Relaxed point defects in Zn2TeSe (R3m)

Each is one defect in a periodic cell, named by the atoms that it adds and removes. Nearby atoms may have rearranged, and its site needn't be the most stable one. Unless it was free, the lattice is the bulk crystal's, which may come from another functional.

One interstitial Ag atom (AgSe13Te13Zn26), relaxed in r2SCAN+rVV10 with the lattice free:
53
Lattice="-6.2671 -6.0305 6.7821 -8.3561 2.4122 -6.7821 0 0 -20.3462" pbc="T T T"
Zn -6.197 1.272 -23.992
Ag -8.36 0.01 -23.01
Te -12.545 -2.403 -21.316
Te -6.237 1.241 -21.256
Zn -4.154 -0.021 -20.327
Zn -8.36 0.01 -20.235
Se -10.427 -3.578 -17.883
Se -4.219 0.013 -17.883
Se -8.36 0.01 -17.827
Zn -2.178 -1.16 -17.21
Zn -10.469 -1.175 -17.136
Zn -6.279 -1.224 -17.136
Te -8.369 -4.806 -14.517
Te -10.452 -1.187 -14.501
Te -6.277 -1.203 -14.501
Te -2.131 -1.179 -14.474
Zn -6.278 -6.014 -13.57
Zn -12.547 -2.36 -13.525
Zn -8.369 -2.4 -13.536
Zn -4.214 -2.431 -13.525
Zn -6.267 1.207 -13.536
Se -6.28 -5.946 -11.126
Se -12.526 -2.416 -11.088
Se -8.381 -2.387 -11.095
Se -4.176 -2.385 -11.088
Se -6.273 1.19 -11.095
Zn -14.598 -3.602 -10.354
Zn -10.442 -3.605 -10.375
Zn -6.282 -3.555 -10.402
Zn -8.36 0.01 -10.373
Zn -4.188 0.014 -10.375
Te -6.268 -3.602 -7.752
Te -10.452 -3.62 -7.735
Te -8.36 0.01 -7.724
Te -4.17 0.013 -7.735
Zn -8.347 -4.775 -6.763
Zn -10.451 -1.205 -6.788
Zn -6.262 -1.193 -6.788
Zn -2.086 -1.189 -6.754
Se -8.344 -4.848 -4.318
Se -10.509 -1.241 -4.344
Se -6.202 -1.226 -4.344
Se -2.069 -1.185 -4.313
Zn -8.348 -2.494 -3.646
Zn -12.579 -2.439 -3.619
Zn -4.13 -2.42 -3.619
Te -4.177 -2.408 -0.969
Te -6.262 -6.022 -0.936
Te -8.355 -2.444 -0.91
Zn -10.489 -3.617 0.019
Zn -6.23 -3.621 0.039
Se -6.288 -3.612 2.476
Zn -8.36 -4.822 3.189

One interstitial He atom (HeSe16Te16Zn32), relaxed in r2SCAN+rVV10 with the lattice free:
65
Lattice="-8.3067 -4.7959 -6.7743 0 -9.5917 6.7743 -16.6134 -9.5917 6.7743" pbc="T T T"
Se -8.294 -4.827 -4.335
Zn -10.381 -6.072 -3.611
Te -16.614 -9.615 -0.969
Te -12.458 -9.617 -0.968
Te -8.304 -9.617 -0.968
Te -10.381 -6.033 -0.96
Te -6.228 -6.019 -0.968
Te -4.15 -2.423 -0.968
Zn -18.687 -10.818 0.001
Zn -14.538 -10.814 -0.008
Zn -10.381 -10.813 0.005
Zn -12.46 -7.221 0.006
Zn -8.301 -7.221 0.006
Zn -6.224 -3.623 0.006
Se -20.762 -14.411 2.445
Se -16.613 -14.411 2.445
Se -12.468 -14.419 2.44
Se -18.687 -10.813 2.441
Se -14.558 -10.802 2.433
Se -10.381 -10.803 2.44
Se -6.204 -10.802 2.433
Se -12.459 -7.218 2.445
Se -8.302 -7.218 2.445
Se -4.148 -7.22 2.441
Se -6.227 -3.624 2.445
Se -2.074 -3.649 2.433
Zn -22.84 -15.612 3.171
Zn -18.687 -15.609 3.174
Zn -14.535 -15.612 3.171
Zn -20.754 -12.017 3.177
Zn -16.621 -12.017 3.177
Zn -12.503 -11.988 3.163
Zn -8.259 -11.988 3.163
Zn -14.537 -8.408 3.177
Zn -10.381 -8.417 3.171
Zn -6.225 -8.408 3.177
Zn -8.302 -4.822 3.174
Zn -4.158 -4.828 3.177
He -10.381 -13.214 4.031
Te -20.761 -19.206 5.805
Te -18.687 -15.615 5.805
Te -14.533 -15.611 5.806
Te -16.612 -12.015 5.807
Te -12.469 -12.008 5.815
Te -8.293 -12.008 5.815
Te -14.534 -8.417 5.807
Te -10.381 -8.419 5.806
Te -6.227 -8.417 5.807
Te -2.074 -8.418 5.813
Zn -22.837 -20.405 6.766
Zn -20.766 -16.809 6.775
Zn -16.608 -16.809 6.775
Zn -18.687 -13.218 6.766
Zn -14.538 -13.215 6.781
Zn -10.381 -13.214 6.794
Zn -16.608 -9.618 6.779
Zn -12.458 -9.613 6.781
Zn -8.303 -9.613 6.781
Zn -4.153 -9.618 6.779
Se -16.613 -16.812 9.216
Se -14.534 -13.216 9.219
Se -10.381 -13.214 9.227
Zn -12.46 -14.414 9.949
Zn -18.687 -18.009 9.956
Zn -16.603 -14.42 9.951

One interstitial N atom (NSe16Te16Zn32, net moment 1 μB), relaxed in r2SCAN+rVV10 with the lattice free:
65
Lattice="-8.2909 -4.803 -6.7243 -0.014 -9.5817 6.7243 -16.7143 -9.5295 6.8327" pbc="T T T"
Se -8.169 -4.781 -4.333
Zn -10.206 -6.094 -3.821
Te -10.391 -5.987 -1.087
Te -4.133 -2.468 -0.972
Te -16.641 -9.598 -0.907
Te -12.485 -9.567 -0.922
Te -8.307 -9.577 -0.926
Te -6.239 -5.997 -0.926
Zn -14.553 -10.803 0.038
Zn -10.401 -10.775 0.02
Zn -6.219 -10.769 0.016
Zn -8.36 -7.159 0.023
Zn -4.163 -7.209 0.016
Zn -6.249 -3.584 0.02
Zn -20.783 -14.291 0.12
Zn -18.745 -10.754 0.065
N -11.706 -14.817 1.934
Se -12.48 -7.147 2.441
Se -2.033 -3.711 2.392
Se -20.838 -14.325 2.542
Se -16.799 -14.329 2.477
Se -10.433 -10.771 2.468
Se -6.243 -10.769 2.456
Se -14.676 -10.651 2.477
Se -8.307 -7.19 2.48
Se -4.175 -7.188 2.456
Zn -18.809 -15.594 3.205
Se -12.822 -14.173 3.232
Zn -8.319 -11.985 3.179
Zn -16.714 -11.926 3.241
Zn -10.41 -8.355 3.185
Zn -8.35 -4.786 3.185
Zn -4.16 -4.782 3.179
Zn -14.879 -15.611 3.283
Zn -22.879 -15.544 3.276
Zn -12.605 -11.673 3.283
Zn -6.223 -8.393 3.278
Te -18.775 -15.609 5.836
Te -8.351 -11.965 5.803
Te -2.018 -8.363 5.753
Te -14.555 -8.3 5.836
Te -10.403 -8.35 5.818
Te -20.845 -19.131 5.853
Te -14.657 -15.568 5.911
Te -16.697 -11.936 5.862
Te -12.531 -11.886 5.911
Te -6.117 -8.454 5.944
Zn -12.468 -16.715 6.707
Zn -10.444 -13.208 6.707
Zn -16.714 -16.801 6.845
Zn -18.76 -13.213 6.787
Zn -14.616 -13.137 6.822
Zn -3.943 -9.709 6.815
Zn -8.315 -9.556 6.762
Zn -16.622 -9.511 6.787
Se -18.8 -20.311 9.232
Se -10.445 -13.179 9.165
Se -6.283 -13.14 9.192
Se -16.712 -16.736 9.266
Se -14.609 -13.141 9.263
Zn -14.599 -17.86 9.929
Zn -12.516 -14.35 9.941
Zn -20.874 -21.507 9.973
Zn -18.801 -17.917 9.973
Zn -16.677 -14.36 10

One interstitial Ni atom (NiSe16Te16Zn32), relaxed in r2SCAN+rVV10 with the lattice free:
65
Lattice="-8.296 -4.7897 -6.7982 0.0002 -9.5795 6.798 -16.5917 -9.5793 6.7978" pbc="T T T"
Te -12.444 -9.583 -0.945
Te -8.313 -9.582 -0.946
Te -6.234 -5.98 -0.945
Zn -20.761 -14.37 0.004
Zn -16.592 -14.37 0.004
Zn -12.442 -14.377 0.036
Zn -8.318 -14.378 0.035
Zn -14.522 -10.787 0.003
Zn -6.237 -10.788 0.005
Zn -8.314 -7.181 0.017
Zn -4.153 -7.178 0.004
Zn -2.084 -3.58 0.036
Zn -10.377 -10.736 0.1
Se -20.748 -14.376 2.444
Se -16.602 -14.377 2.444
Se -14.521 -10.773 2.443
Se -6.237 -10.774 2.444
Se -4.164 -7.182 2.444
Se -12.468 -14.362 2.48
Se -8.291 -14.362 2.48
Se -10.379 -10.784 2.517
Se -8.305 -7.186 2.463
Se -2.083 -3.61 2.481
Zn -18.675 -15.562 3.197
Zn -10.379 -15.567 3.159
Zn -22.817 -15.547 3.219
Zn -14.533 -15.548 3.22
Zn -16.594 -11.979 3.152
Zn -12.473 -11.98 3.218
Zn -8.285 -11.98 3.219
Zn -10.379 -8.372 3.212
Zn -6.227 -8.385 3.197
Zn -4.143 -4.805 3.22
Te -20.749 -19.161 5.842
Te -16.601 -19.159 5.841
Te -10.38 -15.568 5.818
Te -18.676 -15.542 5.835
Te -16.532 -12.016 5.777
Te -4.228 -12.016 5.776
Te -10.38 -8.382 5.842
Te -6.21 -8.396 5.835
Te -2.084 -8.302 5.777
Te -14.525 -15.558 5.853
Te -12.458 -11.98 5.852
Te -8.299 -11.981 5.853
Ni -2.086 -10.779 6.236
Zn -18.674 -20.357 6.814
Zn -16.607 -16.756 6.801
Zn -12.446 -16.761 6.816
Zn -10.379 -13.182 6.815
Zn -14.49 -13.191 6.898
Zn -6.267 -13.193 6.898
Se -16.594 -16.762 9.241
Se -18.674 -20.356 9.252
Se -12.453 -16.765 9.261
Se -14.532 -13.169 9.315
Se -10.38 -13.172 9.261
Se -6.226 -13.17 9.314
Zn -20.755 -21.558 9.949
Zn -18.675 -17.954 9.95
Zn -14.532 -17.965 9.995
Zn -16.615 -14.385 10.017
Zn -12.444 -14.375 10.01
Zn -8.315 -14.375 10.01
Te -14.551 -17.976 12.633

One interstitial Cu atom (CuSe16Te16Zn32), relaxed in r2SCAN+rVV10 with the lattice free:
65
Lattice="-8.3157 -4.8011 -6.8046 0 -9.6021 6.8046 -16.6314 -9.6021 6.8046" pbc="T T T"
Se -8.3 -4.795 -4.346
Zn -10.393 -6.003 -3.647
Te -16.638 -9.609 -0.953
Te -12.464 -9.608 -0.954
Te -8.322 -9.608 -0.954
Te -10.393 -6.003 -0.994
Te -6.236 -5.994 -0.954
Te -4.25 -2.457 -1.001
Cu -2.078 -1.202 -0.549
Zn -24.882 -14.369 0.019
Zn -20.784 -14.408 0.006
Zn -16.634 -14.408 0.006
Zn -12.535 -14.369 0.019
Zn -18.709 -10.804 0.043
Zn -14.55 -10.8 0.006
Zn -6.236 -10.8 0.006
Zn -12.463 -7.199 0.009
Zn -8.323 -7.199 0.009
Zn -4.161 -7.205 0.006
Zn -10.393 -10.702 0.142
Zn -6.324 -3.654 0.142
Se -20.79 -14.408 2.448
Se -16.628 -14.408 2.448
Se -14.548 -10.805 2.448
Se -6.239 -10.805 2.448
Se -4.158 -7.2 2.448
Se -12.486 -14.397 2.458
Se -18.709 -10.804 2.49
Se -10.393 -10.806 2.547
Se -12.462 -7.198 2.455
Se -8.324 -7.198 2.455
Se -6.234 -3.602 2.547
Se -2.078 -3.619 2.458
Zn -20.802 -12.013 3.141
Zn -16.616 -12.013 3.141
Zn -22.86 -15.581 3.212
Zn -18.709 -15.613 3.155
Zn -14.558 -15.581 3.212
Zn -12.497 -12.011 3.212
Zn -8.29 -12.011 3.212
Zn -14.545 -8.4 3.155
Zn -10.393 -8.383 3.218
Zn -6.242 -8.4 3.155
Zn -8.333 -4.814 3.218
Zn -4.139 -4.821 3.212
Te -18.709 -15.626 5.807
Te -16.536 -12.059 5.803
Te -14.533 -8.394 5.807
Te -6.253 -8.394 5.807
Te -2.078 -8.296 5.803
Te -20.779 -19.211 5.852
Te -14.551 -15.597 5.85
Te -12.48 -12.01 5.85
Te -8.307 -12.01 5.85
Te -10.393 -8.394 5.852
Zn -16.626 -16.807 6.811
Zn -18.709 -13.278 6.824
Zn -10.393 -13.215 6.814
Zn -14.462 -13.256 6.947
Se -16.629 -16.803 9.253
Se -10.393 -13.216 9.259
Se -14.553 -13.204 9.351
Zn -18.709 -17.99 9.946
Zn -16.648 -14.423 10.017
Zn -12.454 -14.416 10.022

One interstitial Cl atom (ClSe16Te16Zn32, net moment 1 μB), relaxed in r2SCAN+rVV10 with the lattice free:
65
Lattice="-8.3074 -4.8878 -6.7997 0.0232 -9.6988 6.7166 -16.5943 -9.6699 6.7001" pbc="T T T"
Cl -11.46 -7.346 -4.037
Te -12.41 -9.712 -1.064
Te -16.577 -9.758 -1.049
Te -8.261 -9.71 -1.019
Te -6.169 -6.068 -0.994
Te -4.093 -2.427 -0.891
Zn -16.567 -14.563 -0.092
Zn -12.409 -14.55 -0.056
Zn -20.742 -14.542 -0.064
Zn -18.656 -10.957 -0.069
Zn -14.478 -10.945 -0.098
Zn -10.349 -10.937 -0.08
Zn -12.404 -7.28 -0.102
Zn -8.251 -7.279 -0.065
Zn -6.206 -3.653 -0.007
Se -1.931 -4.735 2.098
Se -16.569 -14.569 2.347
Se -14.565 -10.863 2.348
Se -20.739 -14.548 2.372
Se -8.245 -14.493 2.359
Se -12.566 -14.186 2.359
Se -18.664 -10.959 2.378
Se -6.187 -10.975 2.387
Se -10.331 -10.858 2.368
Se -4.19 -7.487 2.358
Se -12.421 -7.278 2.358
Se -8.276 -7.289 2.38
Se -6.242 -3.679 2.428
Zn -18.651 -15.807 2.987
Zn -22.808 -15.782 3.087
Zn -14.447 -15.767 3.063
Zn -16.587 -12.158 3.111
Zn -8.264 -12.101 3.11
Zn -12.478 -11.876 3.127
Zn -6.26 -8.594 3.108
Zn -14.462 -8.517 3.107
Zn -10.345 -8.462 3.106
Zn -4.242 -5.105 3.115
Zn -8.298 -4.87 3.113
Zn -20.735 -12.144 3.166
Zn -10.431 -15.104 3.261
Te -18.626 -15.899 5.58
Te -20.719 -19.463 5.664
Te -14.471 -15.759 5.694
Te -8.242 -12.093 5.745
Te -14.514 -8.47 5.746
Te -10.348 -8.473 5.747
Te -6.185 -8.479 5.736
Te -2.034 -8.464 5.742
Te -10.299 -15.662 5.808
Te -16.576 -12.125 5.755
Te -12.414 -12.058 5.758
Zn -18.622 -13.495 6.544
Zn -22.804 -20.648 6.645
Zn -20.714 -17.05 6.616
Zn -16.53 -17.044 6.62
Zn -14.473 -13.344 6.669
Zn -10.329 -13.264 6.734
Zn -16.604 -9.687 6.691
Se -16.498 -17.111 9.073
Se -14.463 -13.324 9.121
Se -10.344 -13.331 9.144
Zn -18.634 -18.25 9.806
Zn -12.401 -14.566 9.831
Zn -16.37 -14.727 9.876

One interstitial F atom (FSe16Te16Zn32), relaxed in r2SCAN+rVV10 with the lattice free:
65
Lattice="8.286 4.7845 6.7968 -8.286 4.7839 6.7972 -16.5725 -9.5687 6.7972" pbc="T T T"
Se 0.007 0.026 2.415
Te -6.249 -1.227 5.745
Te -4.124 2.453 5.745
Te -0.045 2.355 5.822
Zn -14.447 -5.96 6.776
Zn -10.373 -5.961 6.777
Zn -12.411 -2.432 6.776
Zn -8.289 -2.404 6.796
Zn -10.313 1.216 6.779
Zn 2.068 1.215 6.78
Zn -8.272 4.752 6.779
Zn 0.024 4.755 6.779
Zn -4.126 -2.216 6.881
Zn -6.032 1.101 6.888
Zn -2.206 1.11 6.881
F -4.127 0.002 7.711
Se -14.478 -5.977 9.218
Se -12.411 -2.397 9.218
Se -8.264 -2.391 9.234
Se -10.367 1.194 9.212
Se -4.124 4.781 9.234
Se 0.03 4.811 9.212
Se 4.162 4.784 9.217
Se -6.311 1.263 9.303
Se -1.942 1.261 9.299
Zn -4.128 0.002 9.726
Zn -10.329 3.582 9.934
Zn 2.081 3.584 9.93
Zn -16.547 -7.172 9.987
Zn -14.483 -3.587 9.952
Zn -10.338 -3.587 9.952
Zn -12.411 -0.008 9.987
Zn -8.317 0.014 9.978
Zn -6.232 3.624 9.978
Zn -2.015 3.621 9.978
Te -4.124 0 12.494
Te -10.289 3.559 12.545
Te -18.61 -3.583 12.614
Te -14.482 -3.588 12.59
Te -10.339 -3.589 12.59
Te -6.212 -3.583 12.614
Te -16.55 -0.016 12.614
Te -8.271 -0.015 12.614
Te -12.41 0.074 12.619
Te -6.184 3.599 12.614
Te -2.065 3.6 12.614
Te 0.09 7.136 12.621
Te -4.123 7.176 12.59
Zn -20.697 -4.76 13.593
Zn -12.411 -4.784 13.58
Zn -14.454 -1.186 13.576
Zn -10.366 -1.186 13.577
Zn -8.248 2.381 13.592
Se -18.63 -1.193 16.016
Se -14.499 -1.219 16.009
Se -10.324 -1.219 16.01
Se -8.271 2.394 16.031
Se -6.169 5.978 16.01
Se -12.411 2.264 16.096
Zn -20.697 -2.394 16.749
Zn -12.412 -2.382 16.728
Zn -16.562 -2.387 16.786
Zn -14.491 1.147 16.775
Zn -10.33 1.149 16.774
Zn -8.222 4.8 16.774

One interstitial O atom (OSe16Te16Zn32), relaxed in r2SCAN+rVV10 with the lattice free:
65
Lattice="0.0024 -9.5703 6.8236 -8.287 4.7872 6.8237 -16.584 -9.5748 6.8115" pbc="T T T"
Zn -2.027 -1.171 2.94
Te -4.139 -4.813 5.8
Te -6.237 -1.18 5.8
Te -8.276 -4.779 5.882
Zn -12.431 -9.585 6.824
Zn -14.515 -5.975 6.824
Zn -10.364 -5.985 6.824
Zn -6.203 -5.996 6.835
Zn -2.061 -5.988 6.818
Zn -8.293 -2.376 6.835
Zn -4.237 -2.447 6.784
Zn -6.215 1.208 6.818
Se -16.502 -9.529 9.062
Se -8.286 -9.567 9.242
Se -12.427 -2.395 9.242
Se -12.435 -9.567 9.271
Se -4.151 -9.573 9.252
Se -14.501 -5.987 9.271
Se -10.352 -5.978 9.266
Se -6.184 -5.975 9.277
Se -8.266 -2.37 9.277
Se -10.365 1.189 9.252
Se -10.352 -13.093 9.433
Se -16.514 -2.421 9.433
Zn -6.224 -10.77 9.978
Zn -14.552 -10.748 9.971
Zn -16.583 -7.23 9.971
Zn -12.429 -7.177 10.005
Zn -8.27 -7.178 9.988
Zn -4.111 -7.191 10.016
Zn -10.35 -3.575 9.988
Zn -6.18 -3.569 9.983
Zn -12.438 -0.007 9.978
Zn -8.282 0.033 10.016
Zn -10.356 -10.69 10.076
Zn -14.435 -3.626 10.076
O -17.97 -10.376 11.462
Te -14.567 -10.773 12.627
Te -16.612 -7.231 12.627
Te -12.441 -7.184 12.649
Te -8.279 -7.181 12.622
Te -10.357 -3.582 12.622
Te -12.436 -14.35 12.671
Te -16.585 -14.339 12.657
Te -10.368 -10.747 12.695
Te -20.709 -7.195 12.657
Te -18.644 -3.596 12.671
Te -14.49 -3.608 12.695
Te -18.6 -10.74 13.227
Zn -8.223 -4.749 13.49
Zn -12.476 -11.937 13.611
Zn -14.521 -8.385 13.624
Zn -10.357 -8.353 13.64
Zn -16.574 -4.839 13.611
Zn -12.411 -4.794 13.64
Zn -16.467 -12.045 13.845
Zn -18.663 -8.24 13.845
Se -18.642 -15.557 16.075
Se -20.687 -11.945 16.06
Se -22.793 -8.368 16.075
Se -14.508 -8.377 16.075
Zn -18.641 -13.18 16.864
Zn -20.734 -9.556 16.864
Zn -16.551 -9.557 16.898
Te -22.727 -13.123 19.414

One interstitial B atom (BSe16Te16Zn32, net moment 1 μB), relaxed in r2SCAN+rVV10 with the lattice free:
65
Lattice="8.3279 4.7974 6.7505 -8.3279 4.7975 6.7505 -16.6559 -9.6905 6.8192" pbc="T T T"
Se 0.065 0.105 2.449
Zn -2.084 -1.074 2.98
Te -2.084 -1.219 5.706
Te -6.251 -1.226 5.845
Te -4.156 2.398 5.841
Te -0.012 2.398 5.841
Te 4.092 2.462 5.786
Te -8.353 -4.812 5.854
Zn -16.604 -9.621 6.831
Zn -10.412 -6.058 6.816
Zn -12.461 -2.394 6.808
Zn -8.362 -2.394 6.808
Zn -4.128 -2.392 6.774
Zn -2.084 1.142 6.777
Zn -6.241 1.18 6.79
Zn 2.074 1.18 6.79
Zn -4.153 4.805 6.79
Zn -0.014 4.805 6.79
Zn -14.517 -6.043 6.861
B -10.412 1.911 8.796
Se -4.14 -2.432 9.226
Se -6.227 1.174 9.244
Se -2.084 1.184 9.229
Se 2.06 1.174 9.244
Se -4.154 4.788 9.23
Se -0.013 4.788 9.23
Se 4.096 4.903 9.199
Se -14.573 -6.088 9.284
Se -12.578 -2.598 9.253
Se -8.245 -2.598 9.253
Se -10.412 0.17 9.513
Zn -12.496 -7.292 9.988
Zn -16.649 -7.236 10.025
Zn -14.661 -3.716 9.978
Zn -10.412 -3.701 10.008
Zn -4.135 -0.031 9.97
Zn -0.033 -0.031 9.97
Zn -6.253 3.626 9.967
Zn -2.084 3.582 10.012
Zn 2.086 3.626 9.967
Zn -12.826 -0.304 10.128
Zn -7.997 -0.304 10.128
Te 0.068 7.259 12.536
Te -18.739 -3.67 12.622
Te -10.412 -3.677 12.633
Te -14.63 -3.636 12.611
Te -6.193 -3.637 12.611
Te -4.142 -0.014 12.604
Te -6.244 3.571 12.595
Te -2.084 3.704 12.64
Te -12.533 -0.062 12.698
Te -8.29 -0.062 12.698
Zn -8.367 2.406 13.524
Zn -2.084 6.23 13.496
Zn -12.547 -4.823 13.582
Zn -10.412 -1.274 13.586
Zn -14.634 -1.246 13.612
Se -18.739 -1.296 16.013
Se -14.578 -1.291 16.035
Se -10.412 -1.253 16.033
Se -8.355 2.365 15.977
Zn -16.655 -2.494 16.739
Zn -14.49 1.082 16.729
Zn -10.412 1.157 16.734
Zn -12.502 -2.438 16.775
